Relaxed structures: P-6m2 WC(10-11) on P-6m2 ZrTe(10-11)

7 cells of WC(10-11) on 4 of ZrTe(10-11), with [10-1-2] along [1-210]; the film is strained by −0.1% and −0.2% in the plane and +0.1% along its normal. The learned potential PET-MAD placed the film on the substrate, for up to three pairs of terminations. DFT then relaxed up to 6 Å on each side of the interface, with the rest of the substrate held and the rest of the film rigid, and the same atoms of each slab alone.

The interface (49 C, 20 Te, 49 W and 20 Zr atoms), relaxed in r2SCAN+rVV10:
138
Lattice="7.5708 0 0 -3.7854 10.149 0 0 0 38.4" pbc="T T F"
Te 1.89 3.917 7.056
Te 5.676 3.917 7.056
Te -0.002 8.992 7.056
Te 3.783 8.992 7.056
Zr 0 1.85 7.806
Zr 3.785 1.85 7.806
Zr -1.893 6.924 7.806
Zr 1.893 6.924 7.806
Te 1.893 0.879 9.729
Te 5.679 0.879 9.729
Te 0.001 5.954 9.729
Te 3.786 5.954 9.729
Zr 1.894 3.757 10.042
Zr 5.679 3.757 10.042
Zr 0.001 8.832 10.042
Zr 3.786 8.832 10.042
Te 0 3.023 12.204
Te 3.785 3.023 12.204
Te -1.893 8.098 12.204
Te 1.893 8.098 12.204
Zr 1.893 0.839 12.621
Zr 5.678 0.839 12.621
Zr 0 5.913 12.621
Zr 3.785 5.913 12.621
Te -1.895 5.189 14.726
Te 0.029 0.05 14.843
Te 3.78 0.126 14.764
Te 1.857 5.18 14.874
Zr -0.143 2.955 14.993
Zr 3.62 2.974 15.003
Zr 2.017 8.032 15.04
Zr -1.73 8.042 15.184
Te 5.461 2.449 17.062
Te 1.171 2.463 17.416
Te 4.282 7.006 17.411
Te 0.512 8.017 17.436
Zr 3.301 0.623 17.957
Zr -0.769 5.153 17.979
Zr 3.16 9.791 18.017
Zr 3.279 4.267 18.05
W 1.157 1.039 19.831
W 4.986 2.478 19.792
W 1.139 3.914 19.843
W 1.181 6.744 19.812
W -2.586 8.342 19.815
C 2.849 2.488 19.927
W 4.937 5.462 19.914
W 1.149 9.659 19.89
C 6.551 0.978 20.022
C -1.024 3.975 20.025
C -0.958 6.787 20.04
C 2.821 8.322 20.028
C -1.013 9.757 20.04
C 2.762 5.358 20.066
W 3.301 1.047 21.634
W -0.495 2.477 21.635
W 3.296 3.92 21.639
W 3.289 6.848 21.642
W -0.491 8.274 21.643
W 3.3 9.729 21.648
W -0.488 5.383 21.657
C -2.657 8.28 21.946
C 1.119 1.037 21.965
C 4.909 2.483 21.95
C 1.118 3.927 21.975
C 4.901 5.369 22.009
C 1.121 6.84 21.95
C 1.121 9.747 21.996
W 5.415 1.038 23.543
W 1.631 2.48 23.537
W 5.415 3.927 23.545
W 1.633 5.381 23.541
W -2.156 6.833 23.544
W 1.629 8.285 23.542
W -2.152 9.735 23.539
C 3.239 1.036 23.837
C -0.545 2.482 23.837
C 3.237 3.93 23.839
C -0.545 5.385 23.848
C 3.239 6.836 23.839
C -0.547 8.282 23.839
C 3.242 9.732 23.843
W -0.038 1.034 25.417
W 3.747 2.483 25.417
W -0.038 3.933 25.417
W 3.747 5.383 25.417
W -0.038 6.833 25.417
W 3.747 8.283 25.417
W -0.038 9.733 25.417
C 5.362 1.034 25.731
C 1.577 2.483 25.731
C 5.362 3.933 25.731
C 1.577 5.383 25.731
C -2.209 6.833 25.731
C 1.577 8.283 25.731
C -2.209 9.733 25.731
W 2.086 1.033 27.309
W 5.871 2.483 27.309
W 2.086 3.933 27.309
W -1.7 5.383 27.309
W 2.086 6.833 27.309
W -1.7 8.283 27.309
W 2.086 9.733 27.309
C -0.089 1.032 27.613
C 3.696 2.482 27.613
C -0.089 3.932 27.613
C 3.696 5.382 27.613
C -0.089 6.832 27.613
C 3.696 8.282 27.613
C -0.089 9.731 27.613
W 4.206 1.034 29.217
W 0.421 2.484 29.217
W 4.206 3.934 29.217
W 0.421 5.384 29.217
W 4.206 6.833 29.217
W 0.421 8.283 29.217
W -3.365 9.733 29.217
C 2.043 1.033 29.511
C 5.829 2.482 29.511
C 2.043 3.932 29.511
C -1.742 5.382 29.511
C 2.043 6.832 29.511
C -1.742 8.282 29.511
C 2.043 9.732 29.511
W 6.366 1.036 31.066
W 2.58 2.486 31.066
W -1.205 3.935 31.066
W 2.58 5.385 31.066
W -1.205 6.835 31.066
W 2.58 8.285 31.066
W -1.205 9.735 31.066
C 4.127 1.034 31.353
C 0.342 2.484 31.353
C 4.127 3.934 31.353
C 0.342 5.383 31.353
C 4.127 6.833 31.353
C 0.342 8.283 31.353
C -3.444 9.733 31.353

The strained slab of P-6m2 WC(10-11) alone (49 C and 49 W atoms), relaxed in r2SCAN+rVV10:
98
Lattice="7.5708 0 0 -3.7854 10.149 0 0 0 25.6" pbc="T T F"
W 1.201 1.035 7.048
W 4.987 2.485 7.048
W 1.202 3.935 7.048
W 4.987 5.385 7.048
W 1.202 6.834 7.048
W -2.584 8.284 7.048
W 1.202 9.734 7.048
C 6.59 1.037 7.281
C 2.805 2.487 7.281
C -0.981 3.937 7.28
C 2.805 5.387 7.28
C -0.981 6.837 7.281
C 2.805 8.287 7.281
C -0.981 9.737 7.281
W 3.305 1.036 8.853
W -0.48 2.486 8.853
W 3.305 3.936 8.852
W -0.48 5.386 8.853
W 3.305 6.836 8.853
W -0.48 8.286 8.853
W 3.305 9.736 8.853
C 1.142 1.036 9.139
C 4.927 2.486 9.139
C 1.142 3.936 9.139
C 4.927 5.385 9.139
C 1.142 6.835 9.139
C -2.644 8.285 9.139
C 1.142 9.735 9.139
W 5.427 1.037 10.734
W 1.642 2.487 10.734
W 5.427 3.936 10.734
W 1.642 5.386 10.734
W -2.144 6.836 10.734
W 1.642 8.286 10.734
W -2.144 9.736 10.734
C 3.254 1.036 11.04
C -0.531 2.486 11.04
C 3.254 3.936 11.04
C -0.531 5.386 11.04
C 3.254 6.836 11.04
C -0.531 8.286 11.04
C 3.254 9.736 11.04
W -0.025 1.036 12.614
W 3.76 2.486 12.614
W -0.026 3.936 12.614
W 3.76 5.386 12.614
W -0.025 6.835 12.614
W 3.76 8.285 12.614
W -0.026 9.735 12.614
C 5.374 1.036 12.927
C 1.589 2.486 12.927
C 5.374 3.936 12.927
C 1.589 5.386 12.927
C -2.196 6.835 12.927
C 1.589 8.285 12.927
C -2.196 9.735 12.927
W 2.098 1.036 14.506
W 5.883 2.486 14.506
W 2.098 3.936 14.506
W -1.687 5.386 14.506
W 2.098 6.835 14.506
W -1.687 8.285 14.506
W 2.098 9.735 14.506
C -0.077 1.035 14.81
C 3.708 2.485 14.81
C -0.077 3.935 14.81
C 3.708 5.384 14.81
C -0.077 6.834 14.81
C 3.708 8.284 14.81
C -0.077 9.734 14.81
W 4.218 1.037 16.414
W 0.433 2.486 16.414
W 4.218 3.936 16.414
W 0.433 5.386 16.414
W 4.218 6.836 16.414
W 0.433 8.286 16.414
W -3.352 9.736 16.414
C 2.056 1.035 16.707
C 5.841 2.485 16.707
C 2.055 3.935 16.707
C -1.73 5.385 16.707
C 2.055 6.835 16.707
C -1.73 8.284 16.707
C 2.055 9.734 16.707
W 6.378 1.038 18.263
W 2.593 2.488 18.263
W -1.193 3.938 18.263
W 2.593 5.388 18.263
W -1.193 6.838 18.263
W 2.593 8.288 18.263
W -1.193 9.737 18.263
C 4.139 1.036 18.55
C 0.354 2.486 18.55
C 4.139 3.936 18.55
C 0.354 5.386 18.55
C 4.139 6.836 18.55
C 0.354 8.286 18.55
C -3.431 9.736 18.55
